Relaxed structures from a DFT study of these cases:
- a single Co adatom on Ti(0001)
- a 2-atom Co cluster on Ti(0001)
- a 3-atom Co cluster on Ti(0001)
- a 4-atom Co cluster on Ti(0001)
- a 5-atom Co cluster on Ti(0001)
- a 6-atom Co cluster on Ti(0001)

They can include metastable forms and reference structures, such as a clean host or a free molecule. Learned potentials proposed many of the starting structures, and made any amorphous part.

A slab (Co3Ti64, net moment 10.3 μB), relaxed in RPBE with the first 32 atoms held:
67
Lattice="11.8676 0 0 5.9338 10.2777 0 0 0 25.7376" pbc="T T F"
Ti 0 0 2.027
Ti 2.967 0 2.027
Ti 5.934 0 2.027
Ti 8.9 0 2.027
Ti 1.483 2.569 2.027
Ti 4.451 2.569 2.027
Ti 7.418 2.569 2.027
Ti 10.384 2.569 2.027
Ti 2.967 5.139 2.027
Ti 5.934 5.139 2.027
Ti 8.9 5.139 2.027
Ti 11.867 5.139 2.027
Ti 4.451 7.708 2.027
Ti 7.418 7.708 2.027
Ti 10.384 7.708 2.027
Ti 13.351 7.708 2.027
Ti 2.967 1.713 4.37
Ti 5.934 1.713 4.37
Ti 8.9 1.713 4.37
Ti 11.867 1.713 4.37
Ti 4.451 4.282 4.37
Ti 7.418 4.282 4.37
Ti 10.384 4.282 4.37
Ti 13.351 4.282 4.37
Ti 5.934 6.852 4.37
Ti 8.9 6.852 4.37
Ti 11.867 6.852 4.37
Ti 14.835 6.852 4.37
Ti 7.418 9.421 4.37
Ti 10.384 9.421 4.37
Ti 13.351 9.421 4.37
Ti 16.318 9.421 4.37
Ti 4.488 2.476 6.672
Ti 14.763 5.099 6.693
Ti 6.033 5.217 6.746
Ti 8.832 10.222 6.703
Ti 5.985 0.064 6.808
Ti 10.34 2.546 6.833
Ti 13.277 2.665 6.799
Ti 8.905 5.108 6.834
Ti 10.395 7.618 6.799
Ti 4.495 7.684 6.78
Ti 13.265 7.771 6.825
Ti 0.05 0 6.9
Ti 7.318 2.59 6.908
Ti 11.945 5.143 6.891
Ti 7.405 7.75 6.896
Ti 14.849 10.224 6.858
Ti 4.501 4.274 8.81
Ti 2.916 1.701 8.893
Ti 14.835 6.828 8.917
Ti 10.356 9.435 8.904
Ti 8.848 1.689 9.03
Ti 11.839 1.757 9.044
Ti 10.428 4.262 9.018
Ti 8.899 6.82 9.037
Ti 7.417 4.326 9.07
Ti 5.848 6.824 9.124
Ti 11.852 6.845 9.079
Ti 16.322 9.36 9.054
Ti 7.531 9.47 9.14
Ti 13.305 9.482 9.071
Ti 5.738 1.693 9.211
Ti 13.559 4.295 9.236
Co 3.956 0.639 10.622
Co 3.64 3.199 10.579
Co 4.023 5.746 10.566

A slab (Co4Ti64, net moment 11.2 μB), relaxed in PBEsol with the first 32 atoms held:
68
Lattice="11.6044 0 0 5.8022 10.0497 0 0 0 25.1666" pbc="T T F"
Ti 0 0 1.982
Ti 2.901 0 1.982
Ti 5.802 0 1.982
Ti 8.703 0 1.982
Ti 1.45 2.512 1.982
Ti 4.352 2.512 1.982
Ti 7.253 2.512 1.982
Ti 10.154 2.512 1.982
Ti 2.901 5.025 1.982
Ti 5.802 5.025 1.982
Ti 8.703 5.025 1.982
Ti 11.604 5.025 1.982
Ti 4.352 7.537 1.982
Ti 7.253 7.537 1.982
Ti 10.154 7.537 1.982
Ti 13.055 7.537 1.982
Ti 2.901 1.675 4.273
Ti 5.802 1.675 4.273
Ti 8.703 1.675 4.273
Ti 11.604 1.675 4.273
Ti 4.352 4.187 4.273
Ti 7.253 4.187 4.273
Ti 10.154 4.187 4.273
Ti 13.055 4.187 4.273
Ti 5.802 6.7 4.273
Ti 8.703 6.7 4.273
Ti 11.604 6.7 4.273
Ti 14.506 6.7 4.273
Ti 7.253 9.212 4.273
Ti 10.154 9.212 4.273
Ti 13.055 9.212 4.273
Ti 15.956 9.212 4.273
Ti 1.563 2.468 6.514
Ti 10.224 2.613 6.511
Ti 2.975 5.104 6.534
Ti 14.575 10.008 6.541
Ti 5.812 0.042 6.635
Ti 7.112 2.573 6.597
Ti 11.463 5.074 6.616
Ti 7.287 7.545 6.643
Ti 5.756 9.912 6.636
Ti 4.324 2.43 6.678
Ti 8.717 4.915 6.747
Ti 5.889 5.069 6.651
Ti 13.059 7.39 6.719
Ti 10.195 7.608 6.685
Ti 2.85 0.041 6.784
Ti 15.885 7.575 6.78
Ti 11.651 1.632 8.642
Ti 8.681 1.727 8.585
Ti 13.038 4.227 8.604
Ti 4.351 4.185 8.729
Ti 13.091 9.204 8.732
Ti 8.721 6.689 8.781
Ti 5.832 6.753 8.819
Ti 5.855 1.619 8.934
Ti 7.233 4.176 8.905
Ti 11.513 6.641 8.886
Ti 7.199 9.147 8.869
Ti 10.207 9.26 8.868
Ti 2.836 1.835 9.021
Ti 10.243 4.033 9.037
Ti 14.53 6.52 8.958
Ti 15.832 9.368 9.039
Co 7.672 0.611 10.306
Co 10.03 1.518 10.301
Co 12.075 2.962 10.32
Co 2.787 3.9 10.342

A slab (Co4Ti64, net moment 13 μB), relaxed in PBEsol with the first 32 atoms held:
68
Lattice="11.6044 0 0 5.8022 10.0497 0 0 0 25.1666" pbc="T T F"
Ti 0 0 1.982
Ti 2.901 0 1.982
Ti 5.802 0 1.982
Ti 8.703 0 1.982
Ti 1.45 2.512 1.982
Ti 4.352 2.512 1.982
Ti 7.253 2.512 1.982
Ti 10.154 2.512 1.982
Ti 2.901 5.025 1.982
Ti 5.802 5.025 1.982
Ti 8.703 5.025 1.982
Ti 11.604 5.025 1.982
Ti 4.352 7.537 1.982
Ti 7.253 7.537 1.982
Ti 10.154 7.537 1.982
Ti 13.055 7.537 1.982
Ti 2.901 1.675 4.273
Ti 5.802 1.675 4.273
Ti 8.703 1.675 4.273
Ti 11.604 1.675 4.273
Ti 4.352 4.187 4.273
Ti 7.253 4.187 4.273
Ti 10.154 4.187 4.273
Ti 13.055 4.187 4.273
Ti 5.802 6.7 4.273
Ti 8.703 6.7 4.273
Ti 11.604 6.7 4.273
Ti 14.506 6.7 4.273
Ti 7.253 9.212 4.273
Ti 10.154 9.212 4.273
Ti 13.055 9.212 4.273
Ti 15.956 9.212 4.273
Ti 8.749 0.099 6.505
Ti 13.118 7.45 6.505
Ti 11.497 10.04 6.505
Ti 0.139 0.029 6.641
Ti 1.451 2.513 6.612
Ti 4.258 2.618 6.64
Ti 11.561 4.891 6.64
Ti 2.985 0.002 6.734
Ti 10.113 2.44 6.734
Ti 7.369 2.501 6.656
Ti 5.834 4.964 6.709
Ti 8.741 5.083 6.71
Ti 14.464 5.098 6.734
Ti 15.888 7.445 6.656
Ti 7.185 7.541 6.709
Ti 10.107 7.644 6.656
Ti 13.055 9.213 8.523
Ti 5.749 1.747 8.645
Ti 11.571 6.618 8.644
Ti 16.045 9.224 8.646
Ti 2.853 1.701 8.837
Ti 11.652 1.705 8.836
Ti 13.058 4.132 8.836
Ti 7.288 4.132 8.858
Ti 10.083 4.106 8.871
Ti 4.317 4.291 8.87
Ti 5.737 6.699 8.857
Ti 8.737 6.758 8.859
Ti 7.36 9.192 8.871
Ti 8.602 1.518 9.067
Ti 14.421 6.866 9.067
Ti 10.34 9.203 9.068
Co 6.664 0.501 10.291
Co 12.188 8.034 10.291
Co 14.508 9.052 10.291
Co 13.054 9.213 12.011

A slab (Co4Ti64, net moment 13.5 μB), relaxed in r2SCAN+rVV10 with the first 32 atoms held:
68
Lattice="11.712 0 0 5.856 10.1429 0 0 0 25.4" pbc="T T F"
Ti 0 0 2
Ti 2.928 0 2
Ti 5.856 0 2
Ti 8.784 0 2
Ti 1.464 2.535 2
Ti 4.392 2.535 2
Ti 7.32 2.535 2
Ti 10.248 2.535 2
Ti 2.928 5.072 2
Ti 5.856 5.072 2
Ti 8.784 5.072 2
Ti 11.712 5.072 2
Ti 4.392 7.607 2
Ti 7.32 7.607 2
Ti 10.248 7.607 2
Ti 13.176 7.607 2
Ti 2.928 1.691 4.313
Ti 5.856 1.691 4.313
Ti 8.784 1.691 4.313
Ti 11.712 1.691 4.313
Ti 4.392 4.226 4.313
Ti 7.32 4.226 4.313
Ti 10.248 4.226 4.313
Ti 13.176 4.226 4.313
Ti 5.856 6.762 4.313
Ti 8.784 6.762 4.313
Ti 11.712 6.762 4.313
Ti 14.64 6.762 4.313
Ti 7.32 9.297 4.313
Ti 10.248 9.297 4.313
Ti 13.176 9.297 4.313
Ti 16.104 9.297 4.313
Ti 1.519 2.461 6.645
Ti 10.35 2.612 6.61
Ti 3.014 5.125 6.644
Ti 7.171 2.598 6.672
Ti 11.578 5.117 6.71
Ti 14.637 10.035 6.65
Ti 5.883 0.01 6.762
Ti 2.892 0.062 6.849
Ti 4.342 2.478 6.8
Ti 8.784 4.952 6.822
Ti 5.95 5.117 6.783
Ti 13.167 7.492 6.829
Ti 7.342 7.626 6.773
Ti 10.267 7.643 6.8
Ti 17.47 10.096 6.775
Ti 16.084 7.636 6.867
Ti 8.757 1.694 8.614
Ti 13.17 4.27 8.696
Ti 11.782 1.716 8.894
Ti 4.45 4.248 8.902
Ti 8.79 6.699 8.947
Ti 5.884 1.657 9.028
Ti 11.677 6.7 9.046
Ti 5.872 6.804 8.991
Ti 7.275 9.312 8.992
Ti 13.178 9.281 8.953
Ti 10.245 9.355 8.986
Ti 7.361 4.113 9.08
Ti 14.665 6.652 9.089
Ti 15.977 9.429 9.138
Ti 2.867 1.873 9.158
Ti 10.314 4.137 9.191
Co 10.007 2.02 10.53
Co 7.839 0.872 10.581
Co 12.184 3.262 10.575
Co 2.757 4.261 10.583

A slab (Co4Ti64, net moment 12.5 μB), relaxed in RPBE with the first 32 atoms held:
68
Lattice="11.8676 0 0 5.9338 10.2777 0 0 0 25.7376" pbc="T T F"
Ti 0 0 2.027
Ti 2.967 0 2.027
Ti 5.934 0 2.027
Ti 8.9 0 2.027
Ti 1.483 2.569 2.027
Ti 4.451 2.569 2.027
Ti 7.418 2.569 2.027
Ti 10.384 2.569 2.027
Ti 2.967 5.139 2.027
Ti 5.934 5.139 2.027
Ti 8.9 5.139 2.027
Ti 11.867 5.139 2.027
Ti 4.451 7.708 2.027
Ti 7.418 7.708 2.027
Ti 10.384 7.708 2.027
Ti 13.351 7.708 2.027
Ti 2.967 1.713 4.37
Ti 5.934 1.713 4.37
Ti 8.9 1.713 4.37
Ti 11.867 1.713 4.37
Ti 4.451 4.282 4.37
Ti 7.418 4.282 4.37
Ti 10.384 4.282 4.37
Ti 13.351 4.282 4.37
Ti 5.934 6.852 4.37
Ti 8.9 6.852 4.37
Ti 11.867 6.852 4.37
Ti 14.835 6.852 4.37
Ti 7.418 9.421 4.37
Ti 10.384 9.421 4.37
Ti 13.351 9.421 4.37
Ti 16.318 9.421 4.37
Ti 1.574 2.533 6.688
Ti 10.431 2.654 6.678
Ti 3.015 5.203 6.704
Ti 14.886 10.238 6.708
Ti 5.934 0.029 6.792
Ti 7.279 2.614 6.762
Ti 5.991 5.178 6.814
Ti 11.733 5.165 6.789
Ti 7.425 7.699 6.833
Ti 5.865 10.159 6.794
Ti 2.911 0.049 6.936
Ti 4.415 2.488 6.853
Ti 8.913 5.036 6.907
Ti 13.348 7.576 6.867
Ti 16.24 7.746 6.936
Ti 10.393 7.763 6.855
Ti 8.866 1.746 8.828
Ti 11.895 1.679 8.875
Ti 13.328 4.305 8.855
Ti 13.372 9.417 8.943
Ti 4.425 4.28 8.95
Ti 8.912 6.825 9.016
Ti 5.924 6.891 9.049
Ti 5.984 1.647 9.13
Ti 7.38 4.261 9.085
Ti 11.782 6.799 9.077
Ti 7.353 9.376 9.062
Ti 10.422 9.473 9.068
Ti 2.888 1.881 9.232
Ti 10.472 4.12 9.238
Ti 14.845 6.676 9.151
Ti 16.185 9.579 9.235
Co 7.812 0.613 10.579
Co 10.247 1.564 10.581
Co 12.336 3.028 10.606
Co 2.855 4.017 10.624

A slab (Co4Ti64, net moment 11.2 μB), relaxed in r2SCAN+rVV10 with the first 32 atoms held:
68
Lattice="11.712 0 0 5.856 10.1429 0 0 0 25.4" pbc="T T F"
Ti 0 0 2
Ti 2.928 0 2
Ti 5.856 0 2
Ti 8.784 0 2
Ti 1.464 2.535 2
Ti 4.392 2.535 2
Ti 7.32 2.535 2
Ti 10.248 2.535 2
Ti 2.928 5.072 2
Ti 5.856 5.072 2
Ti 8.784 5.072 2
Ti 11.712 5.072 2
Ti 4.392 7.607 2
Ti 7.32 7.607 2
Ti 10.248 7.607 2
Ti 13.176 7.607 2
Ti 2.928 1.691 4.313
Ti 5.856 1.691 4.313
Ti 8.784 1.691 4.313
Ti 11.712 1.691 4.313
Ti 4.392 4.226 4.313
Ti 7.32 4.226 4.313
Ti 10.248 4.226 4.313
Ti 13.176 4.226 4.313
Ti 5.856 6.762 4.313
Ti 8.784 6.762 4.313
Ti 11.712 6.762 4.313
Ti 14.64 6.762 4.313
Ti 7.32 9.297 4.313
Ti 10.248 9.297 4.313
Ti 13.176 9.297 4.313
Ti 16.104 9.297 4.313
Ti 8.811 0.064 6.635
Ti 13.217 7.551 6.637
Ti 11.64 10.136 6.633
Ti 2.999 0.01 6.831
Ti 7.407 2.512 6.769
Ti 10.217 2.467 6.834
Ti 13.172 2.535 6.775
Ti 4.339 2.624 6.752
Ti 5.875 5.035 6.797
Ti 11.664 4.99 6.755
Ti 8.803 5.103 6.797
Ti 14.599 5.132 6.833
Ti 16.046 7.542 6.771
Ti 7.287 7.605 6.798
Ti 10.226 7.693 6.78
Ti 5.953 10.139 6.756
Ti 13.168 9.298 8.734
Ti 5.803 1.715 8.819
Ti 11.728 6.72 8.836
Ti 16.136 9.326 8.826
Ti 2.925 1.712 8.992
Ti 11.728 1.679 8.996
Ti 7.321 4.189 8.996
Ti 10.189 4.152 8.997
Ti 13.162 4.217 8.991
Ti 4.356 4.323 9.002
Ti 5.833 6.776 8.994
Ti 8.815 6.775 8.999
Ti 7.418 9.277 9
Ti 14.546 6.906 9.141
Ti 8.708 1.542 9.157
Ti 10.405 9.317 9.156
Co 6.711 0.449 10.621
Co 14.578 9.2 10.642
Co 12.338 8.177 10.652
Co 13.165 9.335 12.541

A slab (Co4Ti64, net moment 12 μB), relaxed in RPBE with the first 32 atoms held:
68
Lattice="11.8676 0 0 5.9338 10.2777 0 0 0 25.7376" pbc="T T F"
Ti 0 0 2.027
Ti 2.967 0 2.027
Ti 5.934 0 2.027
Ti 8.9 0 2.027
Ti 1.483 2.569 2.027
Ti 4.451 2.569 2.027
Ti 7.418 2.569 2.027
Ti 10.384 2.569 2.027
Ti 2.967 5.139 2.027
Ti 5.934 5.139 2.027
Ti 8.9 5.139 2.027
Ti 11.867 5.139 2.027
Ti 4.451 7.708 2.027
Ti 7.418 7.708 2.027
Ti 10.384 7.708 2.027
Ti 13.351 7.708 2.027
Ti 2.967 1.713 4.37
Ti 5.934 1.713 4.37
Ti 8.9 1.713 4.37
Ti 11.867 1.713 4.37
Ti 4.451 4.282 4.37
Ti 7.418 4.282 4.37
Ti 10.384 4.282 4.37
Ti 13.351 4.282 4.37
Ti 5.934 6.852 4.37
Ti 8.9 6.852 4.37
Ti 11.867 6.852 4.37
Ti 14.835 6.852 4.37
Ti 7.418 9.421 4.37
Ti 10.384 9.421 4.37
Ti 13.351 9.421 4.37
Ti 16.318 9.421 4.37
Ti 8.918 0.086 6.688
Ti 13.417 7.651 6.687
Ti 11.785 10.249 6.688
Ti 0.118 0.02 6.809
Ti 1.484 2.569 6.816
Ti 7.523 2.561 6.828
Ti 4.374 2.662 6.809
Ti 11.826 5.026 6.809
Ti 16.258 7.621 6.828
Ti 10.338 7.805 6.827
Ti 3.054 0.012 6.889
Ti 10.351 2.489 6.889
Ti 5.955 5.098 6.856
Ti 8.926 5.177 6.856
Ti 14.781 5.208 6.889
Ti 7.372 7.71 6.856
Ti 13.351 9.421 8.812
Ti 5.89 1.742 8.868
Ti 11.864 6.8 8.868
Ti 16.365 9.444 8.869
Ti 2.947 1.735 9.064
Ti 11.896 1.719 9.063
Ti 10.317 4.2 9.061
Ti 7.426 4.253 9.064
Ti 13.342 4.254 9.063
Ti 4.413 4.382 9.061
Ti 5.905 6.859 9.064
Ti 8.923 6.874 9.064
Ti 7.522 9.405 9.061
Ti 8.808 1.555 9.254
Ti 14.744 7.011 9.253
Ti 10.567 9.42 9.255
Co 6.756 0.461 10.67
Co 12.537 8.19 10.67
Co 14.822 9.333 10.671
Co 13.349 9.42 12.466

A slab (Co5Ti64, net moment 10.8 μB), relaxed in PBEsol with the first 32 atoms held:
69
Lattice="11.6044 0 0 5.8022 10.0497 0 0 0 25.1666" pbc="T T F"
Ti 0 0 1.982
Ti 2.901 0 1.982
Ti 5.802 0 1.982
Ti 8.703 0 1.982
Ti 1.45 2.512 1.982
Ti 4.352 2.512 1.982
Ti 7.253 2.512 1.982
Ti 10.154 2.512 1.982
Ti 2.901 5.025 1.982
Ti 5.802 5.025 1.982
Ti 8.703 5.025 1.982
Ti 11.604 5.025 1.982
Ti 4.352 7.537 1.982
Ti 7.253 7.537 1.982
Ti 10.154 7.537 1.982
Ti 13.055 7.537 1.982
Ti 2.901 1.675 4.273
Ti 5.802 1.675 4.273
Ti 8.703 1.675 4.273
Ti 11.604 1.675 4.273
Ti 4.352 4.187 4.273
Ti 7.253 4.187 4.273
Ti 10.154 4.187 4.273
Ti 13.055 4.187 4.273
Ti 5.802 6.7 4.273
Ti 8.703 6.7 4.273
Ti 11.604 6.7 4.273
Ti 14.506 6.7 4.273
Ti 7.253 9.212 4.273
Ti 10.154 9.212 4.273
Ti 13.055 9.212 4.273
Ti 15.956 9.212 4.273
Ti 1.563 2.509 6.516
Ti 10.177 2.634 6.521
Ti 14.611 10.048 6.526
Ti 5.824 0.062 6.555
Ti 2.976 5.084 6.55
Ti 5.865 5.061 6.65
Ti 11.458 5.063 6.644
Ti 13.05 7.357 6.64
Ti 10.194 7.539 6.634
Ti 5.758 9.893 6.625
Ti 2.759 0.066 6.741
Ti 4.347 2.387 6.73
Ti 7.099 2.553 6.656
Ti 7.323 7.56 6.675
Ti 8.696 4.947 6.77
Ti 15.852 7.579 6.792
Ti 11.627 1.647 8.604
Ti 8.681 1.725 8.646
Ti 13.017 4.248 8.639
Ti 13.096 9.14 8.633
Ti 10.159 9.263 8.74
Ti 4.347 4.165 8.751
Ti 5.828 6.738 8.811
Ti 8.745 6.724 8.846
Ti 7.202 4.187 8.91
Ti 7.125 9.165 8.911
Ti 5.859 1.484 9.04
Ti 2.791 1.855 9.037
Ti 10.22 4.047 9.042
Ti 14.493 6.528 8.967
Ti 11.552 6.788 8.961
Ti 15.85 9.357 9.054
Co 7.76 0.407 10.321
Co 10.055 1.456 10.325
Co 12.058 2.937 10.321
Co 11.583 8.884 10.334
Co 2.763 3.917 10.361

A slab (Co5Ti64, net moment 11.3 μB), relaxed in PBEsol with the first 32 atoms held:
69
Lattice="11.6044 0 0 5.8022 10.0497 0 0 0 25.1666" pbc="T T F"
Ti 0 0 1.982
Ti 2.901 0 1.982
Ti 5.802 0 1.982
Ti 8.703 0 1.982
Ti 1.45 2.512 1.982
Ti 4.352 2.512 1.982
Ti 7.253 2.512 1.982
Ti 10.154 2.512 1.982
Ti 2.901 5.025 1.982
Ti 5.802 5.025 1.982
Ti 8.703 5.025 1.982
Ti 11.604 5.025 1.982
Ti 4.352 7.537 1.982
Ti 7.253 7.537 1.982
Ti 10.154 7.537 1.982
Ti 13.055 7.537 1.982
Ti 2.901 1.675 4.273
Ti 5.802 1.675 4.273
Ti 8.703 1.675 4.273
Ti 11.604 1.675 4.273
Ti 4.352 4.187 4.273
Ti 7.253 4.187 4.273
Ti 10.154 4.187 4.273
Ti 13.055 4.187 4.273
Ti 5.802 6.7 4.273
Ti 8.703 6.7 4.273
Ti 11.604 6.7 4.273
Ti 14.506 6.7 4.273
Ti 7.253 9.212 4.273
Ti 10.154 9.212 4.273
Ti 13.055 9.212 4.273
Ti 15.956 9.212 4.273
Ti 5.703 4.929 6.531
Ti 7.381 7.439 6.486
Ti 15.987 7.679 6.497
Ti 3.037 0.101 6.594
Ti 1.484 2.44 6.633
Ti 7.254 2.421 6.636
Ti 2.966 4.98 6.577
Ti 12.942 7.576 6.594
Ti 17.32 10.047 6.557
Ti 10.091 2.597 6.713
Ti 11.615 5.009 6.679
Ti 8.752 5.081 6.677
Ti 11.636 10.045 6.652
Ti 4.325 2.586 6.83
Ti 10.095 7.549 6.8
Ti 14.563 9.983 6.796
Ti 5.817 6.693 8.561
Ti 14.512 6.774 8.61
Ti 7.307 9.19 8.566
Ti 7.214 4.178 8.702
Ti 11.577 1.616 8.769
Ti 13.12 4.193 8.805
Ti 5.811 1.632 8.862
Ti 8.669 1.661 8.884
Ti 10.135 4.28 8.926
Ti 11.694 6.641 8.923
Ti 13.028 9.183 8.878
Ti 10.175 9.289 8.87
Ti 2.802 1.618 8.988
Ti 8.554 6.667 9.039
Ti 4.331 4.396 9.112
Ti 16.156 9.151 9.122
Co 0.993 0.476 10.332
Co 6.718 5.617 10.343
Co 13.548 5.731 10.338
Co 4.35 6.571 10.328
Co 6.389 8.101 10.329

A slab (Co5Ti64, net moment 13.4 μB), relaxed in PBEsol with the first 32 atoms held:
69
Lattice="11.6044 0 0 5.8022 10.0497 0 0 0 25.1666" pbc="T T F"
Ti 0 0 1.982
Ti 2.901 0 1.982
Ti 5.802 0 1.982
Ti 8.703 0 1.982
Ti 1.45 2.512 1.982
Ti 4.352 2.512 1.982
Ti 7.253 2.512 1.982
Ti 10.154 2.512 1.982
Ti 2.901 5.025 1.982
Ti 5.802 5.025 1.982
Ti 8.703 5.025 1.982
Ti 11.604 5.025 1.982
Ti 4.352 7.537 1.982
Ti 7.253 7.537 1.982
Ti 10.154 7.537 1.982
Ti 13.055 7.537 1.982
Ti 2.901 1.675 4.273
Ti 5.802 1.675 4.273
Ti 8.703 1.675 4.273
Ti 11.604 1.675 4.273
Ti 4.352 4.187 4.273
Ti 7.253 4.187 4.273
Ti 10.154 4.187 4.273
Ti 13.055 4.187 4.273
Ti 5.802 6.7 4.273
Ti 8.703 6.7 4.273
Ti 11.604 6.7 4.273
Ti 14.506 6.7 4.273
Ti 7.253 9.212 4.273
Ti 10.154 9.212 4.273
Ti 13.055 9.212 4.273
Ti 15.956 9.212 4.273
Ti 4.461 2.424 6.471
Ti 13.021 2.596 6.547
Ti 8.599 9.978 6.499
Ti 5.892 0.1 6.643
Ti 10.064 2.53 6.644
Ti 8.714 5.001 6.637
Ti 14.39 4.99 6.559
Ti 5.948 5.143 6.563
Ti 10.173 7.386 6.633
Ti 4.367 7.498 6.643
Ti 7.168 2.564 6.748
Ti 12.946 7.615 6.7
Ti 5.834 9.972 6.686
Ti 14.557 9.986 6.729
Ti 11.684 4.957 6.781
Ti 7.293 7.619 6.791
Ti 4.442 4.246 8.505
Ti 2.963 1.681 8.558
Ti 10.162 9.156 8.6
Ti 11.514 1.695 8.717
Ti 8.633 1.648 8.834
Ti 14.477 6.658 8.751
Ti 10.133 4.205 8.856
Ti 7.253 4.254 8.871
Ti 8.721 6.625 8.867
Ti 11.611 6.632 8.914
Ti 5.735 6.71 8.911
Ti 15.997 9.151 8.897
Ti 12.977 9.298 8.908
Ti 7.34 9.43 9.035
Ti 5.679 1.652 9.091
Ti 13.285 4.09 9.185
Co 3.895 0.542 10.314
Co 1.572 1.664 10.296
Co 3.709 3.064 10.349
Co 4.016 5.511 10.283
Co 3.023 1.768 12.029

A slab (Co5Ti64, net moment 13.5 μB), relaxed in PBEsol with the first 32 atoms held:
69
Lattice="11.6044 0 0 5.8022 10.0497 0 0 0 25.1666" pbc="T T F"
Ti 0 0 1.982
Ti 2.901 0 1.982
Ti 5.802 0 1.982
Ti 8.703 0 1.982
Ti 1.45 2.512 1.982
Ti 4.352 2.512 1.982
Ti 7.253 2.512 1.982
Ti 10.154 2.512 1.982
Ti 2.901 5.025 1.982
Ti 5.802 5.025 1.982
Ti 8.703 5.025 1.982
Ti 11.604 5.025 1.982
Ti 4.352 7.537 1.982
Ti 7.253 7.537 1.982
Ti 10.154 7.537 1.982
Ti 13.055 7.537 1.982
Ti 2.901 1.675 4.273
Ti 5.802 1.675 4.273
Ti 8.703 1.675 4.273
Ti 11.604 1.675 4.273
Ti 4.352 4.187 4.273
Ti 7.253 4.187 4.273
Ti 10.154 4.187 4.273
Ti 13.055 4.187 4.273
Ti 5.802 6.7 4.273
Ti 8.703 6.7 4.273
Ti 11.604 6.7 4.273
Ti 14.506 6.7 4.273
Ti 7.253 9.212 4.273
Ti 10.154 9.212 4.273
Ti 13.055 9.212 4.273
Ti 15.956 9.212 4.273
Ti 12.962 2.484 6.524
Ti 4.385 2.632 6.503
Ti 7.203 7.42 6.51
Ti 8.786 9.978 6.507
Ti 11.496 0.133 6.628
Ti 7.356 2.554 6.639
Ti 8.718 4.978 6.624
Ti 8.603 0.003 6.705
Ti 10.243 2.541 6.714
Ti 3.009 5.017 6.66
Ti 11.501 5.135 6.672
Ti 13.123 7.477 6.708
Ti 10.191 7.62 6.676
Ti 11.543 9.955 6.666
Ti 5.779 4.998 6.788
Ti 4.446 7.575 6.757
Ti 2.92 1.663 8.55
Ti 5.843 1.66 8.631
Ti 7.148 9.133 8.556
Ti 13.012 4.249 8.67
Ti 8.712 6.72 8.719
Ti 8.806 1.674 8.837
Ti 7.3 4.179 8.886
Ti 10.122 4.168 8.879
Ti 14.557 6.638 8.873
Ti 5.926 6.718 8.949
Ti 11.599 6.816 8.882
Ti 12.954 9.181 8.88
Ti 15.924 9.288 8.861
Ti 4.275 4.026 9.034
Ti 11.79 1.688 9.075
Ti 9.972 9.301 9.24
Co 4.397 1.487 10.337
Co 2.388 3.003 10.296
Co 7.945 8.093 10.335
Co 2.134 0.432 10.373
Co 2.895 1.655 12.046

A slab (Co5Ti64, net moment 16 μB), relaxed in r2SCAN+rVV10 with the first 32 atoms held:
69
Lattice="11.712 0 0 5.856 10.1429 0 0 0 25.4" pbc="T T F"
Ti 0 0 2
Ti 2.928 0 2
Ti 5.856 0 2
Ti 8.784 0 2
Ti 1.464 2.535 2
Ti 4.392 2.535 2
Ti 7.32 2.535 2
Ti 10.248 2.535 2
Ti 2.928 5.072 2
Ti 5.856 5.072 2
Ti 8.784 5.072 2
Ti 11.712 5.072 2
Ti 4.392 7.607 2
Ti 7.32 7.607 2
Ti 10.248 7.607 2
Ti 13.176 7.607 2
Ti 2.928 1.691 4.313
Ti 5.856 1.691 4.313
Ti 8.784 1.691 4.313
Ti 11.712 1.691 4.313
Ti 4.392 4.226 4.313
Ti 7.32 4.226 4.313
Ti 10.248 4.226 4.313
Ti 13.176 4.226 4.313
Ti 5.856 6.762 4.313
Ti 8.784 6.762 4.313
Ti 11.712 6.762 4.313
Ti 14.64 6.762 4.313
Ti 7.32 9.297 4.313
Ti 10.248 9.297 4.313
Ti 13.176 9.297 4.313
Ti 16.104 9.297 4.313
Ti 8.886 0.031 6.625
Ti 1.56 2.542 6.621
Ti 10.229 2.638 6.637
Ti 5.809 0.039 6.663
Ti 3.019 5.124 6.677
Ti 13.172 7.433 6.725
Ti 5.811 10.009 6.715
Ti 2.813 0.059 6.84
Ti 7.2 2.512 6.766
Ti 8.797 5.012 6.845
Ti 5.899 5.089 6.751
Ti 11.591 5.09 6.76
Ti 7.359 7.622 6.804
Ti 10.276 7.634 6.757
Ti 16.003 7.662 6.843
Ti 4.381 2.452 6.85
Ti 11.722 1.674 8.695
Ti 13.197 9.248 8.697
Ti 8.809 1.731 8.837
Ti 13.195 4.304 8.78
Ti 4.417 4.208 8.939
Ti 5.82 6.79 8.947
Ti 10.227 9.335 8.929
Ti 7.308 4.19 9.003
Ti 8.831 6.747 8.977
Ti 5.898 1.536 9.147
Ti 14.618 6.672 9.096
Ti 11.677 6.816 9.062
Ti 7.224 9.307 9.057
Ti 2.856 1.829 9.19
Ti 10.34 4.09 9.151
Ti 16.028 9.4 9.19
Co 12.357 2.854 10.537
Co 8.068 0.248 10.575
Co 10.318 1.361 10.57
Co 2.79 3.987 10.637
Co 11.862 9.046 10.586
